Relaxed crystal structures

LiH (F-43m), relaxed in r2SCAN:
{"group": "F-43m", "cell": {"a": 4.301}, "sites": [["Li", "4a", 0, 0, 0], ["H", "4c", 0.25, 0.25, 0.25]]}
